Relaxed structures from a DFT study of the gas-phase ligand exchange ScBr3 + AlCl3 → ScBr2Cl + AlBrCl2

They can include metastable forms and fragments. Learned potentials proposed many of the starting structures.

A free molecule (3 Br and 1 Sc atoms, singlet), relaxed in ωB97X-D3(BJ):
4
pbc="F F F"
Sc 0.002 0.001 0.001
Br -2.32 -0.197 -0.614
Br 1.368 -1.978 0.177
Br 0.951 2.174 0.436

A free molecule (2 Br, 1 Cl and 1 Sc atoms, singlet), relaxed in ωB97X-D3(BJ):
4
pbc="F F F"
Sc 0.026 0.024 0.002
Br -2.25 0.613 0.55
Br 0.53 -2.143 -0.932
Cl 1.694 1.505 0.379

The products' complex (1 Al, 3 Br, 3 Cl and 1 Sc atoms, singlet), relaxed in ωB97X-D3(BJ):
8
pbc="F F F"
Sc -0.397 -1.574 0.184
Br -1.894 -2.275 1.922
Br 0.482 -3.273 -1.264
Br -0.422 3.129 1.168
Al 0.421 1.596 -0.21
Cl -1.255 0.36 -1.055
Cl 1.721 2.092 -1.751
Cl 1.344 -0.055 1.005

An intermediate (1 Al, 3 Br, 3 Cl and 1 Sc atoms, singlet), relaxed in ωB97X-D3(BJ):
8
pbc="F F F"
Sc -0.666 -1.014 1.116
Br -1.515 0.137 -1.038
Br -0.482 -3.391 0.841
Br -1.803 -0.217 3.074
Al 0.702 1.052 -1.135
Cl 1.699 0.2 -2.746
Cl 1.478 0.125 0.758
Cl 0.586 3.108 -0.87
